Relaxed surfaces of RuSi2 (C2/m)

Miller indices refer to the conventional cell with roughly a = 8.8 Å, b = 3.0 Å, c = 7.4 Å, beta = 118.5°. A slab's termination, or an adsorbate's site, needn't be the most stable one. Unless it was free, the lattice is the bulk crystal's, which may come from another functional.

A (10-1) slab (6 Ru and 12 Si atoms), relaxed in r2SCAN:
18
Lattice="2.962 0 0 0 8.2481 0 0 0 24.0849" pbc="T T F"
Si 0 2.256 7.36
Si 0 5.756 7.96
Ru 1.481 4 8.445
Ru 1.481 1.265 9.092
Si 0 7.636 9.3
Si 0 2.916 10.101
Si 1.481 5.039 10.61
Si 1.481 0.278 11.29
Ru 0 6.68 11.709
Ru 0 3.898 12.376
Si 1.481 2.053 12.795
Si 1.481 5.539 13.475
Si 0 7.663 13.984
Si 0 2.942 14.784
Ru 1.481 1.065 14.993
Ru 1.481 6.578 15.64
Si 0 4.822 16.125
Si 0 0.074 16.725

A (10-1) slab with H2O added as an adsorbate (2 H, 1 O, 18 Ru and 36 Si atoms), relaxed in r2SCAN with the first 27 atoms held:
57
Lattice="2.962 8.2481 0 -8.8859 0 0 0 0 24.0849" pbc="T T F"
Si -5.924 2.256 6.11
Si -2.962 2.256 6.11
Si 0 2.256 6.11
Si -5.924 5.756 6.71
Si -2.962 5.756 6.71
Si 0 5.756 6.71
Ru -7.405 4 7.195
Ru -4.443 4 7.195
Ru -1.481 4 7.195
Ru -7.405 1.265 7.842
Ru -4.443 1.265 7.842
Ru -1.481 1.265 7.842
Si -5.924 7.636 8.05
Si -2.962 7.636 8.05
Si 0 7.636 8.05
Si -5.924 2.916 8.851
Si -2.962 2.916 8.851
Si 0 2.916 8.851
Si -4.443 5.039 9.36
Si -1.481 5.039 9.36
Si 1.481 5.039 9.36
Si -7.405 0.278 10.04
Si -4.443 0.278 10.04
Si -1.481 0.278 10.04
Ru -5.924 6.68 10.459
Ru -2.962 6.68 10.459
Ru 0 6.68 10.459
Ru -5.915 3.899 11.114
Ru -2.971 3.893 11.125
Ru -0.003 3.898 11.126
Si -1.496 2.05 11.547
Si -4.458 2.046 11.565
Si -7.377 2.055 11.552
Si -4.454 5.527 12.224
Si -1.486 5.533 12.219
Si 1.497 5.517 12.228
Si -5.926 7.665 12.74
Si -2.961 7.667 12.739
Si 0.008 7.628 12.759
Si -2.992 2.946 13.539
Si 0 2.946 13.454
Si -5.896 2.992 13.575
Ru -7.398 1.092 13.748
Ru -4.441 1.033 13.761
Ru -1.484 1.058 13.754
Ru -1.493 6.516 14.425
Ru 1.506 6.525 14.421
Ru -4.448 6.592 14.352
Si 0.015 4.752 14.851
Si -3.073 4.786 14.974
Si -5.79 4.767 15.145
Si 0.017 8.2 15.41
Si -5.942 0.038 15.476
Si 0 0.042 15.477
H 0.067 2.876 16.431
O 0.232 3.837 16.547
H 1.188 3.934 16.761

A (10-1) slab with NH3 added as an adsorbate (3 H, 1 N, 18 Ru and 36 Si atoms), relaxed in r2SCAN with the first 27 atoms held:
58
Lattice="2.962 8.2481 0 -8.8859 0 0 0 0 24.0849" pbc="T T F"
Si -5.924 2.256 6.11
Si -2.962 2.256 6.11
Si 0 2.256 6.11
Si -5.924 5.756 6.71
Si -2.962 5.756 6.71
Si 0 5.756 6.71
Ru -7.405 4 7.195
Ru -4.443 4 7.195
Ru -1.481 4 7.195
Ru -7.405 1.265 7.842
Ru -4.443 1.265 7.842
Ru -1.481 1.265 7.842
Si -5.924 7.636 8.05
Si -2.962 7.636 8.05
Si 0 7.636 8.05
Si -5.924 2.916 8.851
Si -2.962 2.916 8.851
Si 0 2.916 8.851
Si -4.443 5.039 9.36
Si -1.481 5.039 9.36
Si 1.481 5.039 9.36
Si -7.405 0.278 10.04
Si -4.443 0.278 10.04
Si -1.481 0.278 10.04
Ru -5.924 6.68 10.459
Ru -2.962 6.68 10.459
Ru 0 6.68 10.459
Ru -5.915 3.898 11.117
Ru -2.97 3.894 11.119
Ru -0.003 3.897 11.128
Si -4.448 2.047 11.559
Si -1.498 2.05 11.552
Si -7.386 2.055 11.552
Si -4.445 5.53 12.219
Si -1.491 5.522 12.225
Si 1.489 5.522 12.225
Si -5.931 7.673 12.738
Si -2.958 7.666 12.735
Si 0.002 7.625 12.759
Si -2.992 2.966 13.55
Si -0.003 2.952 13.466
Si -5.891 2.973 13.559
Ru -7.399 1.097 13.749
Ru -4.44 1.033 13.754
Ru -1.491 1.059 13.759
Ru -4.444 6.599 14.34
Ru -1.501 6.514 14.423
Ru 1.5 6.524 14.424
Si 0.002 4.752 14.88
Si -3.094 4.778 15.043
Si -5.784 4.781 15.063
Si -0.002 8.198 15.415
Si -5.926 0.037 15.476
Si -0.001 0.042 15.465
H -0.694 3.108 16.608
N 0.004 3.856 16.61
H 0.917 3.426 16.766
H -0.196 4.497 17.373
